Relaxed structures from a DFT study of PFO adsorbed on Mo(110)

They can include metastable forms and reference structures, such as a clean host or a free molecule. Learned potentials proposed many of the starting structures, and made any amorphous part.

A slab (FMo64OP), relaxed in rev-vdW-DF2 with the first 32 atoms held:
67
Lattice="10.9074 0 0 -3.6358 10.2836 0 0 0 22.5" pbc="T T F"
Mo 0 0 6
Mo 2.727 0 6
Mo 5.454 0 6
Mo 8.181 0 6
Mo -0.909 2.571 6
Mo 1.818 2.571 6
Mo 4.545 2.571 6
Mo 7.272 2.571 6
Mo -1.818 5.142 6
Mo 0.909 5.142 6
Mo 3.636 5.142 6
Mo 6.363 5.142 6
Mo -2.727 7.713 6
Mo 0 7.713 6
Mo 2.727 7.713 6
Mo 5.454 7.713 6
Mo 0.909 1.285 8.226
Mo 3.636 1.285 8.226
Mo 6.363 1.285 8.226
Mo 9.089 1.285 8.226
Mo 0 3.856 8.226
Mo 2.727 3.856 8.226
Mo 5.454 3.856 8.226
Mo 8.181 3.856 8.226
Mo -0.909 6.427 8.226
Mo 1.818 6.427 8.226
Mo 4.545 6.427 8.226
Mo 7.272 6.427 8.226
Mo -1.818 8.998 8.226
Mo 0.909 8.998 8.226
Mo 3.636 8.998 8.226
Mo 6.363 8.998 8.226
Mo 0.92 5.169 10.438
Mo 4.517 10.237 10.408
Mo 2.709 0.015 10.468
Mo 5.44 0.002 10.463
Mo 10.9 0.002 10.465
Mo -0.903 2.584 10.472
Mo 1.803 2.579 10.488
Mo 4.549 2.571 10.452
Mo 7.273 2.557 10.466
Mo -1.809 5.144 10.467
Mo 3.645 5.138 10.469
Mo 6.384 5.13 10.473
Mo -2.725 7.719 10.46
Mo -0.004 7.724 10.464
Mo 2.721 7.707 10.46
Mo 5.46 7.7 10.463
Mo 9.028 1.158 12.553
Mo 3.627 1.311 12.605
Mo 6.327 1.294 12.602
Mo 2.788 3.885 12.577
Mo 5.503 3.851 12.605
Mo 0.022 3.952 12.644
Mo -0.89 6.435 12.597
Mo 1.826 6.447 12.599
Mo 4.545 6.438 12.603
Mo 7.287 6.436 12.604
Mo 0.912 9.001 12.595
Mo 3.628 8.975 12.576
Mo 6.383 8.958 12.62
Mo -1.852 9.055 12.602
Mo 0.942 1.326 12.715
Mo 8.227 3.882 12.712
P 9.543 2.554 14.385
O 0.29 2.665 14.357
F 9.278 2.615 15.963

A slab (FMo64OP), relaxed in rev-vdW-DF2 with the first 32 atoms held:
67
Lattice="10.9074 0 0 -3.6358 10.2836 0 0 0 22.5" pbc="T T F"
Mo 0 0 6
Mo 2.727 0 6
Mo 5.454 0 6
Mo 8.181 0 6
Mo -0.909 2.571 6
Mo 1.818 2.571 6
Mo 4.545 2.571 6
Mo 7.272 2.571 6
Mo -1.818 5.142 6
Mo 0.909 5.142 6
Mo 3.636 5.142 6
Mo 6.363 5.142 6
Mo -2.727 7.713 6
Mo 0 7.713 6
Mo 2.727 7.713 6
Mo 5.454 7.713 6
Mo 0.909 1.285 8.226
Mo 3.636 1.285 8.226
Mo 6.363 1.285 8.226
Mo 9.089 1.285 8.226
Mo 0 3.856 8.226
Mo 2.727 3.856 8.226
Mo 5.454 3.856 8.226
Mo 8.181 3.856 8.226
Mo -0.909 6.427 8.226
Mo 1.818 6.427 8.226
Mo 4.545 6.427 8.226
Mo 7.272 6.427 8.226
Mo -1.818 8.998 8.226
Mo 0.909 8.998 8.226
Mo 3.636 8.998 8.226
Mo 6.363 8.998 8.226
Mo 3.659 5.17 10.414
Mo 7.253 10.253 10.415
Mo 2.721 0.005 10.472
Mo 5.443 0.008 10.467
Mo 8.178 0 10.466
Mo -0.903 2.564 10.48
Mo 1.796 2.586 10.48
Mo 4.539 2.574 10.47
Mo 7.271 2.57 10.456
Mo -1.799 5.128 10.464
Mo 0.917 5.138 10.479
Mo 6.368 5.141 10.461
Mo -2.724 7.708 10.461
Mo 0 7.713 10.456
Mo 2.726 7.715 10.466
Mo 5.456 7.711 10.461
Mo 0.91 1.231 12.609
Mo 3.673 1.258 12.643
Mo 6.363 1.29 12.6
Mo 9.096 1.27 12.595
Mo 5.464 3.845 12.603
Mo 2.778 3.875 12.605
Mo 8.18 3.85 12.595
Mo -0.903 6.428 12.595
Mo 1.834 6.426 12.597
Mo 4.542 6.42 12.59
Mo 7.267 6.431 12.592
Mo -1.804 8.992 12.603
Mo 0.905 8.993 12.6
Mo 3.645 8.992 12.594
Mo 6.369 9.003 12.591
Mo -0.108 3.932 12.83
P 1.689 2.671 14.401
O 0.389 3.566 14.762
F 2.239 2.286 15.861
